Relaxed point defects in Si2Al35P35 (P3m1)

Each is one defect in a periodic cell, named by the atoms that it adds and removes. Nearby atoms may have rearranged, and its site needn't be the most stable one. Unless it was free, the lattice is the bulk crystal's, which may come from another functional.

Al in place of one P atom (Al36P34Si2, charge +4), loosely relaxed in r2SCAN:
72
Lattice="-5.8004 -10.0466 0 -11.6008 0 0 0 0 -12.7101" pbc="T T T"
Al -9.626 -10.015 -12.706
Al -11.569 -6.698 -12.673
Al -7.777 -6.699 -12.667
Al -3.941 -6.652 -12.705
Al -13.493 -3.361 -12.672
Al -9.659 -3.398 -12.665
Al -5.797 -3.387 -12.691
Al -14.722 -9.527 -11.204
Si -17.333 -9.949 -10.43
P -9.634 -10.022 -10.33
P -15.47 -6.705 -10.325
P -11.587 -6.745 -10.306
P -7.761 -6.678 -10.306
P -13.507 -3.359 -10.312
P -9.62 -3.427 -10.3
P -5.795 -3.388 -10.317
Al -9.646 -7.807 -9.458
Al -13.526 -7.737 -9.466
Al -5.837 -7.72 -9.464
Al -11.609 -4.499 -9.476
Al -3.82 -4.455 -9.503
Al -1.913 -1.153 -9.492
Al -7.704 -4.499 -9.443
Al -5.46 -1.307 -9.371
Al -9.978 -1.382 -9.335
P -13.527 -7.837 -7.111
P -9.649 -7.814 -7.109
P -5.794 -7.797 -7.108
P -11.574 -4.469 -7.111
P -7.714 -4.469 -7.095
P -3.824 -4.476 -7.145
P -9.644 -1.125 -7.057
P -5.764 -1.134 -7.074
P -1.894 -1.128 -7.131
Al -9.608 -10.036 -6.339
Al -5.798 -10.021 -6.338
Al -11.579 -6.702 -6.332
Al -7.729 -6.695 -6.312
Al -3.868 -6.694 -6.337
Al -13.505 -3.359 -6.326
Al -9.646 -3.38 -6.287
Al -5.766 -3.403 -6.335
Al -7.701 -0.004 -6.323
P -17.388 -10.028 -3.955
P -9.615 -10.032 -3.973
P -3.89 -6.691 -3.958
P -13.521 -3.355 -3.951
P -5.786 -3.397 -3.971
P -11.597 -6.693 -3.948
P -7.756 -6.692 -3.944
P -9.651 -3.359 -3.904
P -7.685 -0.003 -3.815
Al -9.669 -7.813 -3.163
Al -5.825 -7.801 -3.204
Al -13.551 -7.714 -3.175
Al -11.599 -4.464 -3.15
Al -3.845 -4.463 -3.168
Al -5.647 -1.204 -3.213
Al -9.706 -1.13 -3.204
Al -1.901 -1.125 -3.205
Al -7.715 -4.476 -3.148
Al -7.639 -0.007 -1.22
P -5.837 -7.858 -0.805
P -9.675 -7.816 -0.787
P -11.585 -4.473 -0.774
P -7.719 -4.467 -0.772
P -3.845 -4.442 -0.786
P -5.695 -1.18 -0.819
P -1.865 -1.099 -0.804
P -13.571 -7.792 -0.709
P -9.707 -1.05 -0.644
Si -5.859 -10.002 -0.048

Al in place of one P atom (Al36P34Si2, charge +6), loosely relaxed in r2SCAN:
72
Lattice="-5.8004 -10.0466 0 -11.6008 0 0 0 0 -12.7101" pbc="T T T"
Al -7.748 -6.714 -12.652
Al -13.531 -3.355 -12.698
Al -9.504 -1.111 -11.23
Si -17.219 -9.923 -10.401
P -9.592 -3.338 -10.36
P -9.535 -9.979 -10.335
P -11.552 -6.755 -10.344
P -7.73 -6.632 -10.292
P -3.888 -6.616 -10.337
P -13.505 -3.341 -10.331
P -5.798 -3.284 -10.342
Al -11.631 -4.53 -9.559
Al -3.861 -4.406 -9.504
Al -1.915 -1.168 -9.454
Al -9.599 -7.772 -9.435
Al -5.799 -7.65 -9.423
Al -7.641 -4.444 -9.436
Al -13.549 -7.302 -9.324
Al -5.299 -1.301 -9.316
Al -10.645 -1.722 -8.893
P -11.535 -4.368 -7.191
P -9.61 -7.765 -7.106
P -5.758 -7.77 -7.091
P -13.503 -7.739 -7.07
P -7.675 -4.431 -7.102
P -3.815 -4.416 -7.148
P -5.725 -1.076 -7.07
P -1.852 -1.085 -7.113
P -9.645 -1.108 -6.925
Al -13.462 -9.986 -6.371
Al -9.589 -9.974 -6.307
Al -7.688 -6.661 -6.298
Al -11.52 -6.633 -6.339
Al -3.868 -6.622 -6.303
Al -13.496 -3.322 -6.325
Al -5.744 -3.346 -6.313
Al -5.788 -9.962 -6.246
Al -9.592 -3.388 -6.24
P -9.601 -10.014 -3.955
P -11.556 -6.671 -3.984
P -5.77 -3.36 -3.963
P -13.504 -3.333 -3.963
P -13.468 -10.011 -3.865
P -5.794 -10.001 -3.897
P -7.713 -6.692 -3.934
P -3.884 -6.651 -3.949
P -9.632 -3.42 -3.893
Al -9.665 -1.154 -3.463
Al -9.639 -7.789 -3.165
Al -5.787 -7.774 -3.158
Al -13.524 -7.664 -3.221
Al -11.613 -4.473 -3.168
Al -7.665 -4.486 -3.153
Al -3.832 -4.432 -3.168
Al -5.656 -1.165 -3.215
Al -1.901 -1.118 -3.19
Al -13.486 -10.01 -1.183
P -5.8 -7.865 -0.753
P -13.553 -7.756 -0.827
P -9.649 -7.798 -0.786
P -11.66 -4.524 -0.795
P -7.67 -4.491 -0.772
P -3.855 -4.454 -0.791
P -9.779 -1.156 -0.846
P -5.731 -1.139 -0.822
P -1.888 -1.099 -0.788
Si -5.864 -10.027 -0.086
Al -9.697 -3.542 -0.135
Al -9.644 -9.997 -0.014
Al -11.59 -6.745 -0.021
Al -3.869 -6.682 0.001
Al -5.769 -3.345 -0.011

Al in place of one P atom (Al36P34Si2, charge -2), relaxed in r2SCAN:
72
Lattice="-5.8004 -10.0466 0 -11.6008 0 0 0 0 -12.7101" pbc="T T T"
Al -13.526 -10.033 -12.665
Al -9.64 -10.019 -12.654
Al -11.598 -6.703 -12.707
Al -7.754 -6.715 -12.705
Al -5.809 -3.393 -12.656
Al -9.661 -3.346 -12.707
Al -1.964 -3.325 -12.706
Si -11.604 -0.01 -10.408
P -13.547 -10.032 -10.28
P -9.672 -10.035 -10.274
P -11.6 -6.697 -10.318
P -7.744 -6.691 -10.326
P -3.863 -6.692 -10.333
P -9.66 -3.369 -10.328
P -5.807 -3.396 -10.267
P -1.967 -3.363 -10.326
Al -5.799 -7.809 -9.558
Al -5.81 -1.121 -9.58
Al -13.542 -7.811 -9.525
Al -9.659 -7.815 -9.522
Al -11.612 -4.454 -9.542
Al -7.743 -4.483 -9.522
Al -3.871 -4.489 -9.522
Al -9.661 -1.125 -9.55
Al -1.946 -1.121 -9.549
P -5.795 -7.81 -7.155
P -9.669 -1.13 -7.162
P -5.793 -1.118 -7.181
P -1.919 -1.129 -7.16
P -13.528 -7.795 -7.149
P -9.664 -7.793 -7.148
P -11.599 -4.458 -7.141
P -7.749 -4.477 -7.146
P -3.845 -4.476 -7.147
Al -13.542 -10.044 -6.397
Al -9.651 -10.042 -6.396
Al -5.8 -3.364 -6.396
Al -11.597 -0.005 -6.374
Al -15.469 -6.702 -6.338
Al -11.599 -6.692 -6.338
Al -7.728 -6.702 -6.339
Al -9.666 -3.344 -6.336
Al -1.934 -3.343 -6.333
P -13.563 -10.032 -4.048
P -9.666 -10.036 -4.045
P -11.607 -6.696 -3.957
P -7.742 -6.704 -3.962
P -3.872 -6.7 -3.959
P -9.675 -3.354 -3.952
P -5.815 -3.379 -4.049
P -0.009 -0.011 -3.989
P -1.952 -3.345 -3.949
Al -5.816 -1.123 -3.257
Al -13.537 -7.837 -3.16
Al -9.672 -7.84 -3.165
Al -5.803 -7.832 -3.189
Al -11.614 -4.462 -3.151
Al -7.717 -4.464 -3.164
Al -3.906 -4.455 -3.158
Al -9.658 -1.099 -3.19
Al -1.961 -1.091 -3.181
P -5.792 -7.895 -0.794
P -13.531 -7.804 -0.789
P -9.653 -7.793 -0.79
P -7.735 -4.513 -0.79
P -3.872 -4.501 -0.787
P -11.614 -4.449 -0.777
P -9.716 -1.062 -0.795
Al -5.767 -1.149 -0.827
P -1.855 -1.047 -0.787
Al -15.434 -6.716 -0.005
Si -11.577 -0.026 -0.023

Al in place of one P atom (Al36P34Si2, charge +3, atomic moments summing to 0.3 μB), relaxed in r2SCAN:
72
Lattice="-5.8004 -10.0466 0 -11.6008 0 0 0 0 -12.7101" pbc="T T T"
Al -7.729 -6.71 -12.701
Al -13.493 -3.358 -12.706
Al -14.989 -9.226 -10.727
Si -17.375 -10.009 -10.457
P -15.42 -6.752 -10.373
P -9.593 -3.419 -10.36
P -9.611 -10.04 -10.342
P -11.529 -6.736 -10.345
P -7.728 -6.679 -10.331
P -13.493 -3.39 -10.329
P -5.762 -3.416 -10.336
Al -9.609 -7.823 -9.476
Al -5.829 -7.748 -9.491
Al -11.56 -4.499 -9.514
Al -7.69 -4.493 -9.469
Al -3.8 -4.472 -9.496
Al -1.917 -1.193 -9.473
Al -5.406 -1.345 -9.374
Al -13.418 -7.605 -9.344
Al -9.936 -1.393 -9.335
P -11.571 -4.476 -7.15
P -13.505 -7.796 -7.055
P -9.632 -7.831 -7.124
P -5.776 -7.816 -7.141
P -7.702 -4.478 -7.119
P -3.839 -4.473 -7.142
P -9.664 -1.152 -7.066
P -5.781 -1.127 -7.112
P -1.922 -1.135 -7.125
Al -5.81 -10.04 -6.349
Al -11.537 -6.688 -6.32
Al -7.709 -6.709 -6.326
Al -3.875 -6.688 -6.323
Al -13.5 -3.371 -6.333
Al -9.645 -3.405 -6.309
Al -5.779 -3.376 -6.317
Al -7.724 -0.004 -6.35
Al -3.841 0 -6.311
P -11.569 -6.701 -3.966
P -7.73 -6.706 -3.957
P -3.877 -6.691 -3.962
P -13.52 -3.37 -3.964
P -9.656 -3.387 -3.953
P -7.739 -0.004 -3.977
P -0.016 0 -3.991
P -5.79 -3.345 -3.948
P -3.879 -0.016 -3.939
Al -13.521 -7.794 -3.252
Al -9.691 -1.136 -3.276
Al -9.651 -7.826 -3.171
Al -5.8 -7.827 -3.213
Al -11.591 -4.48 -3.169
Al -7.71 -4.478 -3.174
Al -3.855 -4.46 -3.178
Al -5.816 -1.118 -3.156
Al -1.927 -1.133 -3.219
P -13.502 -7.736 -0.875
P -9.759 -1.125 -0.877
P -5.789 -7.89 -0.809
P -9.641 -7.822 -0.791
P -11.581 -4.475 -0.791
P -7.699 -4.474 -0.793
P -3.851 -4.43 -0.795
P -1.879 -1.099 -0.815
P -5.841 -1.088 -0.737
Al -13.63 -9.96 -0.206
Al -15.445 -6.686 -0.077
Si -11.6 -0.019 -0.094
Al -9.656 -10.037 -0.015
Al -11.564 -6.7 -0.023
Al -9.657 -3.375 -0.032
Al -5.791 -3.341 -0.01

Al in place of one P atom (Al36P34Si2, charge +1, atomic moments summing to 0.3 μB), relaxed in r2SCAN:
72
Lattice="-5.8004 -10.0466 0 -11.6008 0 0 0 0 -12.7101" pbc="T T T"
Al -9.665 -10.02 -12.69
Al -7.723 -6.72 -12.691
Al -13.505 -3.334 -12.696
Al -5.801 -3.31 -12.702
Al -14.003 -9.955 -10.466
Si -17.1 -10.021 -10.423
P -9.647 -3.535 -10.358
P -11.589 -6.758 -10.347
P -7.719 -6.762 -10.325
P -3.884 -6.553 -10.338
P -13.511 -3.335 -10.326
P -5.843 -3.338 -10.327
P -3.907 -0.043 -10.314
Al -9.655 -7.861 -9.517
Al -5.739 -7.764 -9.526
Al -7.696 -4.555 -9.514
Al -11.63 -4.534 -9.526
Al -3.879 -4.355 -9.517
Al -5.924 -1.153 -9.456
Al -1.861 -1.12 -9.522
Al -13.584 -7.579 -9.44
Al -9.802 -1.52 -9.257
P -11.602 -4.477 -7.152
P -1.925 -1.109 -7.15
P -13.546 -7.797 -7.106
P -9.654 -7.816 -7.146
P -5.78 -7.81 -7.15
P -7.718 -4.486 -7.142
P -3.86 -4.433 -7.144
P -5.797 -1.118 -7.104
P -9.689 -1.18 -6.989
Al -11.584 -6.701 -6.352
Al -9.658 -10.041 -6.346
Al -5.828 -10.029 -6.341
Al -7.717 -6.713 -6.342
Al -3.884 -6.662 -6.345
Al -9.661 -3.434 -6.297
Al -5.803 -3.353 -6.333
Al -13.524 -3.339 -6.341
Al -7.727 -0.003 -6.345
P -13.547 -10.032 -3.974
P -5.818 -10.032 -3.982
P -11.585 -6.697 -3.989
P -7.729 -6.709 -3.959
P -3.892 -6.663 -3.979
P -5.813 -3.344 -3.964
P -1.928 -3.339 -3.959
P -3.867 -0.003 -3.967
P -9.664 -3.401 -3.946
Al -13.544 -7.771 -3.251
Al -9.692 -1.138 -3.281
Al -9.664 -7.819 -3.177
Al -5.791 -7.817 -3.188
Al -11.609 -4.48 -3.17
Al -7.717 -4.483 -3.163
Al -3.871 -4.437 -3.174
Al -5.805 -1.109 -3.193
Al -1.925 -1.103 -3.18
P -13.523 -7.705 -0.905
P -9.718 -1.123 -0.908
P -5.765 -7.882 -0.788
P -9.651 -7.805 -0.796
P -11.594 -4.461 -0.795
P -7.7 -4.475 -0.787
P -3.862 -4.416 -0.796
P -5.796 -1.088 -0.817
P -1.846 -1.057 -0.772
Al -13.574 -9.936 -0.207
Si -11.521 -0.017 -0.056
Al -15.434 -6.665 -0.002
Al -11.591 -6.694 -0.021
Al -9.661 -3.362 -0.03

Si in place of one P atom (Al35P34Si3, charge +1), relaxed in r2SCAN:
72
Lattice="-5.8004 -10.0466 0 -11.6008 0 0 0 0 -12.7101" pbc="T T T"
Al -9.659 -10.017 -12.697
Al -15.435 -6.668 -12.7
Al -11.608 -6.706 -12.7
Al -7.73 -6.724 -12.697
Al -13.498 -3.334 -12.702
Al -5.794 -3.323 -12.708
Si -17.098 -9.998 -10.439
Si -13.851 -9.931 -10.402
P -9.655 -3.536 -10.35
P -11.639 -6.76 -10.322
P -7.742 -6.767 -10.329
P -3.892 -6.544 -10.331
P -13.508 -3.342 -10.33
P -5.846 -3.345 -10.334
P -3.904 -0.028 -10.32
Al -9.692 -7.842 -9.515
Al -13.641 -7.724 -9.474
Al -5.754 -7.742 -9.524
Al -7.705 -4.561 -9.519
Al -11.629 -4.545 -9.516
Al -3.888 -4.361 -9.51
Al -5.953 -1.154 -9.502
Al -1.916 -1.157 -9.493
Al -9.678 -1.461 -9.362
P -13.552 -7.78 -7.111
P -9.667 -7.805 -7.143
P -5.778 -7.795 -7.149
P -11.6 -4.469 -7.145
P -7.717 -4.484 -7.146
P -3.86 -4.421 -7.138
P -9.665 -1.17 -7.062
P -5.811 -1.103 -7.139
P -1.924 -1.1 -7.141
Al -9.673 -10.03 -6.353
Al -5.798 -10.023 -6.37
Al -13.533 -10.022 -6.347
Al -11.604 -6.694 -6.343
Al -7.724 -6.711 -6.344
Al -3.873 -6.654 -6.337
Al -9.657 -3.41 -6.318
Al -13.519 -3.336 -6.337
Al -5.807 -3.336 -6.345
P -13.544 -10.035 -3.972
P -5.802 -10.033 -4.002
P -11.599 -6.697 -3.974
P -7.737 -6.707 -3.965
P -3.883 -6.661 -3.967
P -9.664 -3.39 -3.957
P -5.813 -3.339 -3.972
P -1.927 -3.334 -3.956
P -3.866 -0.002 -3.968
Al -9.682 -1.135 -3.265
Al -13.547 -7.787 -3.209
Al -9.672 -7.815 -3.176
Al -5.792 -7.813 -3.206
Al -11.606 -4.477 -3.169
Al -7.719 -4.479 -3.171
Al -3.872 -4.432 -3.174
Al -5.806 -1.109 -3.187
Al -1.914 -1.095 -3.19
P -9.711 -1.13 -0.884
P -5.766 -7.87 -0.806
P -13.532 -7.772 -0.846
P -9.664 -7.803 -0.795
P -11.594 -4.475 -0.792
P -7.7 -4.479 -0.793
P -3.852 -4.422 -0.796
P -5.79 -1.095 -0.809
P -1.837 -1.053 -0.773
Si -17.315 -10.043 -0.071
Al -13.572 -10.006 -0.092
Al -9.663 -3.381 -0.014

Si in place of one P atom (Al35P34Si3, charge +3), loosely relaxed in r2SCAN:
72
Lattice="-5.8004 -10.0466 0 -11.6008 0 0 0 0 -12.7101" pbc="T T T"
Al -9.599 -10.004 -12.655
Al -11.587 -6.724 -12.664
Al -7.725 -6.731 -12.688
Al -3.872 -6.659 -12.668
Al -5.796 -3.366 -12.696
Al -13.482 -3.335 -12.689
Si -17.034 -10 -10.376
P -9.718 -3.846 -10.409
P -11.748 -6.956 -10.291
P -7.761 -6.796 -10.321
P -3.938 -6.555 -10.302
P -13.514 -3.365 -10.32
P -5.878 -3.337 -10.329
P -3.911 -0.065 -10.288
Al -9.703 -7.875 -9.491
Al -5.789 -7.724 -9.461
Al -11.731 -4.731 -9.525
Al -7.679 -4.597 -9.493
Al -3.903 -4.349 -9.502
Al -5.947 -1.164 -9.464
Al -1.911 -1.174 -9.46
Si -8.648 -0.08 -9.466
Al -10.265 -1.919 -9.407
Al -13.769 -7.748 -9.33
P -9.562 -0.952 -7.306
P -11.557 -4.387 -7.168
P -9.64 -7.764 -7.13
P -5.754 -7.712 -7.111
P -7.665 -4.449 -7.143
P -3.82 -4.372 -7.134
P -5.778 -1.057 -7.103
P -1.875 -1.052 -7.118
P -13.503 -7.677 -6.998
Al -5.765 -9.933 -6.389
Al -9.58 -3.326 -6.411
Al -9.622 -9.978 -6.33
Al -7.719 -6.67 -6.313
Al -11.526 -6.608 -6.299
Al -3.857 -6.578 -6.279
Al -13.49 -3.286 -6.321
Al -5.761 -3.306 -6.331
Al -13.416 -9.915 -6.249
P -17.354 -10.012 -4.012
P -9.62 -10.02 -3.951
P -9.641 -3.334 -4.026
P -5.781 -3.329 -3.967
P -13.506 -10.011 -3.864
P -11.563 -6.668 -3.942
P -7.721 -6.691 -3.945
P -3.874 -6.63 -3.92
P -13.508 -3.307 -3.945
Al -5.778 -7.797 -3.189
Al -13.528 -7.715 -3.188
Al -7.704 -4.454 -3.203
Al -11.583 -4.442 -3.186
Al -9.676 -1.128 -3.24
Al -5.719 -1.121 -3.188
Al -1.869 -1.073 -3.18
Al -9.647 -7.795 -3.149
Al -3.845 -4.406 -3.148
P -5.761 -7.882 -0.783
P -9.656 -7.809 -0.77
P -13.543 -7.745 -0.791
P -11.602 -4.5 -0.804
P -7.687 -4.494 -0.82
P -3.837 -4.425 -0.773
P -9.7 -1.173 -0.822
P -5.695 -1.14 -0.793
Al -13.491 -10.034 -0.712
P -1.791 -1.049 -0.745
Si -17.29 -10.035 -0.024
Al -9.659 -3.462 -0.037

Si in place of one P atom (Al35P34Si3, charge +5), relaxed in r2SCAN:
72
Lattice="-5.8004 -10.0466 0 -11.6008 0 0 0 0 -12.7101" pbc="T T T"
Si -5.823 -9.933 -10.435
P -7.756 -6.664 -10.369
P -13.537 -3.36 -10.365
P -9.648 -10.006 -10.348
P -11.562 -6.717 -10.332
P -3.919 -6.649 -10.34
P -9.636 -3.415 -10.346
P -5.825 -3.369 -10.341
Al -9.619 -7.794 -9.515
Al -5.85 -7.723 -9.519
Al -13.558 -7.44 -9.482
Al -11.625 -4.455 -9.531
Al -7.728 -4.498 -9.514
Al -3.849 -4.428 -9.543
Al -9.967 -1.296 -9.531
Al -5.497 -1.277 -9.478
Al -1.921 -1.164 -9.536
Si -7.756 -0.023 -8.449
P -9.639 -7.811 -7.167
P -5.831 -7.781 -7.168
P -11.601 -4.464 -7.164
P -7.72 -4.504 -7.166
P -3.835 -4.456 -7.173
P -1.926 -1.137 -7.168
P -13.55 -7.939 -7.121
P -9.563 -1.08 -7.121
P -5.874 -1.089 -7.106
Al -5.849 -9.975 -6.385
Al -11.513 -6.692 -6.352
Al -9.601 -9.988 -6.335
Al -7.742 -6.702 -6.311
Al -3.966 -6.675 -6.339
Al -9.623 -3.442 -6.347
Al -5.818 -3.45 -6.335
Al -13.519 -3.349 -6.324
Al -7.729 -0.023 -5.917
P -5.804 -10.042 -4.028
P -11.614 -6.711 -3.996
P -7.75 -6.702 -3.959
P -3.883 -6.698 -3.982
P -9.668 -3.369 -3.993
P -5.807 -3.367 -3.984
P -1.938 -3.352 -3.969
P -3.869 -0.002 -3.981
P -7.735 -0.008 -3.657
Al -9.676 -7.816 -3.186
Al -5.815 -7.823 -3.217
Al -11.611 -4.472 -3.203
Al -7.734 -4.475 -3.181
Al -3.863 -4.461 -3.189
Al -9.775 -1.178 -3.186
Al -1.92 -1.118 -3.223
Al -13.548 -7.705 -3.138
Al -5.702 -1.188 -3.139
P -5.804 -7.876 -0.823
P -9.67 -7.811 -0.814
P -13.536 -7.74 -0.756
P -11.593 -4.477 -0.822
P -7.723 -4.461 -0.81
P -3.859 -4.46 -0.812
P -5.736 -1.15 -0.761
P -9.78 -1.125 -0.792
P -1.858 -1.077 -0.82
Al -13.542 -10.034 -0.708
Si -5.816 -10.02 -0.051
Al -9.622 -10.012 -0.021
Al -11.564 -6.683 -0.013
Al -7.751 -6.703 -0.026
Al -3.9 -6.686 -0.012
Al -13.507 -3.352 -0.026
Al -9.677 -3.398 -0.016
Al -5.796 -3.385 -0.017

Si in place of one P atom (Al35P34Si3, charge +2, atomic moments summing to 0.4 μB), loosely relaxed in r2SCAN:
72
Lattice="-5.8004 -10.0466 0 -11.6008 0 0 0 0 -12.7101" pbc="T T T"
Al -9.658 -10.021 -12.653
Al -7.754 -6.713 -12.675
Al -3.895 -6.695 -12.661
Al -5.809 -3.38 -12.672
Al -13.513 -3.348 -12.679
Al -11.598 -6.712 -12.644
Si -5.898 -9.986 -10.43
P -9.72 -3.654 -10.372
P -11.712 -6.839 -10.272
P -7.792 -6.732 -10.311
P -3.915 -6.656 -10.298
P -5.832 -3.378 -10.305
P -1.954 -3.381 -10.313
P -3.987 -0.042 -10.284
Al -10.051 -1.502 -9.719
Al -9.712 -7.85 -9.488
Al -5.829 -7.745 -9.496
Al -11.694 -4.605 -9.501
Al -7.712 -4.532 -9.5
Al -3.892 -4.451 -9.509
Al -2.038 -1.174 -9.497
Al -5.858 -1.222 -9.383
Si -8.116 -0.149 -9.423
Al -13.684 -7.771 -9.33
P -9.464 -0.993 -7.343
P -9.627 -7.782 -7.121
P -5.743 -7.729 -7.133
P -11.523 -4.394 -7.14
P -7.65 -4.45 -7.139
P -3.797 -4.409 -7.135
P -1.843 -1.075 -7.141
P -13.472 -7.679 -6.982
P -5.689 -1.099 -7.023
Al -17.294 -9.969 -6.454
Al -9.555 -3.286 -6.425
Al -9.561 -9.997 -6.302
Al -13.383 -9.936 -6.276
Al -7.704 -6.677 -6.329
Al -11.506 -6.607 -6.285
Al -3.84 -6.609 -6.282
Al -13.469 -3.304 -6.332
Al -5.73 -3.344 -6.305
P -17.363 -10.03 -4.051
P -7.727 -6.69 -3.954
P -13.516 -3.333 -3.955
P -9.641 -3.332 -4.02
P -13.511 -10.027 -3.878
P -9.633 -10.021 -3.932
P -11.561 -6.677 -3.924
P -3.873 -6.659 -3.92
P -5.778 -3.354 -3.942
Al -5.793 -7.814 -3.21
Al -13.523 -7.746 -3.181
Al -7.715 -4.457 -3.187
Al -11.58 -4.443 -3.183
Al -9.687 -1.123 -3.23
Al -5.742 -1.131 -3.18
Al -1.887 -1.095 -3.213
Al -9.643 -7.798 -3.133
Al -3.845 -4.437 -3.136
P -5.808 -7.877 -0.808
P -13.551 -7.757 -0.778
P -9.676 -7.815 -0.756
P -11.62 -4.495 -0.8
P -7.72 -4.478 -0.805
P -3.86 -4.455 -0.765
P -5.76 -1.152 -0.777
P -9.782 -1.142 -0.802
P -1.877 -1.076 -0.799
Al -13.558 -10.043 -0.614
Si -5.83 -10.023 -0.039
Al -9.691 -3.443 -0.009

Si in place of one P atom (Al35P34Si3, charge +4, atomic moments summing to 0.4 μB), loosely relaxed in r2SCAN:
72
Lattice="-5.8004 -10.0466 0 -11.6008 0 0 0 0 -12.7101" pbc="T T T"
Al -7.724 -6.705 -12.697
Al -3.861 -6.676 -12.692
Al -13.465 -3.345 -12.703
P -9.722 -3.639 -10.351
P -11.72 -7.026 -10.339
P -7.767 -6.71 -10.331
P -3.92 -6.639 -10.327
P -13.483 -3.381 -10.321
P -5.824 -3.359 -10.337
Si -11.363 -0.014 -10.329
P -3.796 -0.011 -10.343
Al -11.672 -4.797 -9.635
Al -9.654 -7.836 -9.492
Al -5.832 -7.725 -9.47
Al -7.712 -4.515 -9.481
Al -3.851 -4.433 -9.503
Al -1.914 -1.156 -9.474
Al -13.74 -7.829 -9.383
Al -5.49 -1.295 -9.387
Si -9.126 -0.106 -9.431
Al -10.88 -2.144 -9.008
P -11.545 -4.292 -7.255
P -9.615 -0.948 -7.271
P -13.499 -7.7 -7.059
P -9.62 -7.746 -7.141
P -5.766 -7.706 -7.12
P -7.651 -4.424 -7.136
P -3.808 -4.392 -7.139
P -5.753 -1.063 -7.098
P -1.871 -1.058 -7.12
Al -11.52 -6.597 -6.36
Al -9.552 -3.322 -6.371
Al -9.615 -9.959 -6.317
Al -13.422 -9.92 -6.274
Al -5.79 -9.906 -6.345
Al -7.704 -6.642 -6.304
Al -3.856 -6.6 -6.296
Al -5.737 -3.319 -6.311
Al -1.904 -3.286 -6.312
P -17.358 -10.002 -3.99
P -9.61 -10.01 -3.953
P -11.558 -6.642 -3.996
P -9.635 -3.316 -4.005
P -5.764 -3.326 -3.954
P -13.493 -10.012 -3.905
P -7.706 -6.667 -3.941
P -3.868 -6.643 -3.937
P -13.496 -3.312 -3.946
Al -9.638 -7.773 -3.183
Al -5.777 -7.791 -3.171
Al -13.512 -7.719 -3.229
Al -11.57 -4.433 -3.177
Al -7.696 -4.435 -3.181
Al -3.829 -4.42 -3.153
Al -9.664 -1.103 -3.235
Al -5.715 -1.11 -3.197
Al -1.865 -1.078 -3.188
P -5.767 -7.892 -0.759
P -9.634 -7.803 -0.805
P -13.526 -7.736 -0.832
P -11.569 -4.495 -0.792
P -7.688 -4.463 -0.795
P -3.822 -4.436 -0.774
P -9.692 -1.142 -0.814
P -5.694 -1.128 -0.795
P -1.78 -1.067 -0.765
Al -13.484 -10.016 -0.653
Al -9.576 -10.006 -0.017
Al -11.564 -6.734 0.001
Al -9.653 -3.413 0.001
Al -5.77 -3.356 -0.005
Si -11.503 -0.006 -0.006

P in place of one Al atom (Al34P36Si2, charge -2), loosely relaxed in r2SCAN:
72
Lattice="-5.8004 -10.0466 0 -11.6008 0 0 0 0 -12.7101" pbc="T T T"
Al -15.404 -6.861 -12.667
Al -11.529 -6.679 -12.701
Al -9.67 -3.352 -12.699
P -14.228 -9.62 -12.487
Si -0.011 -0.014 -10.406
P -13.551 -10.007 -10.309
P -15.45 -6.677 -10.302
P -11.586 -6.695 -10.316
P -7.722 -6.681 -10.336
P -13.546 -3.373 -10.332
P -9.648 -3.355 -10.323
P -5.79 -3.34 -10.34
P -3.89 -0.005 -10.348
Al -9.645 -7.826 -9.555
Al -5.781 -7.811 -9.564
Al -7.716 -4.459 -9.555
Al -9.654 -1.102 -9.55
Al -5.816 -1.097 -9.584
Al -1.96 -1.127 -9.569
Al -13.534 -7.807 -9.511
Al -11.59 -4.456 -9.542
Al -3.869 -4.461 -9.536
P -9.638 -7.818 -7.165
P -5.781 -7.814 -7.161
P -11.59 -4.456 -7.152
P -7.713 -4.464 -7.159
P -9.647 -1.124 -7.15
P -5.797 -1.112 -7.174
P -1.939 -1.126 -7.162
P -13.511 -7.803 -7.126
P -3.856 -4.46 -7.145
Al -11.568 -6.692 -6.359
Al -7.709 -6.7 -6.359
Al -9.65 -3.351 -6.355
Al -11.598 -0.012 -6.391
Al -3.866 -0.007 -6.355
Al -15.458 -6.696 -6.346
Al -13.529 -3.347 -6.34
Al -5.787 -3.336 -6.345
Al -7.724 -0.003 -6.338
P -15.459 -6.722 -3.968
P -11.575 -6.7 -3.985
P -7.719 -6.702 -3.975
P -13.534 -3.37 -3.956
P -9.658 -3.367 -3.977
P -5.786 -3.355 -3.966
P -11.61 -0.023 -4.009
P -7.728 -0.022 -3.953
P -3.869 -0.001 -3.976
Al -13.496 -7.822 -3.173
Al -9.651 -7.82 -3.166
Al -5.792 -7.85 -3.198
Al -11.588 -4.478 -3.158
Al -7.716 -4.466 -3.165
Al -9.685 -1.13 -3.185
Al -1.938 -1.124 -3.176
Al -3.866 -4.494 -3.133
Al -5.772 -1.129 -3.076
P -5.778 -7.937 -0.81
P -9.618 -7.824 -0.793
P -13.413 -7.662 -0.845
P -11.577 -4.46 -0.792
P -7.705 -4.461 -0.789
P -3.879 -4.548 -0.766
P -9.851 -1.162 -0.818
P -5.856 -1.065 -0.763
P -1.933 -1.105 -0.794
Al -7.695 -6.721 -0.007
Al -13.549 -3.381 -0.009
Al -5.751 -3.273 -0.039
Si -11.622 -0.057 -0.015
Al -3.928 -0.048 -0.034
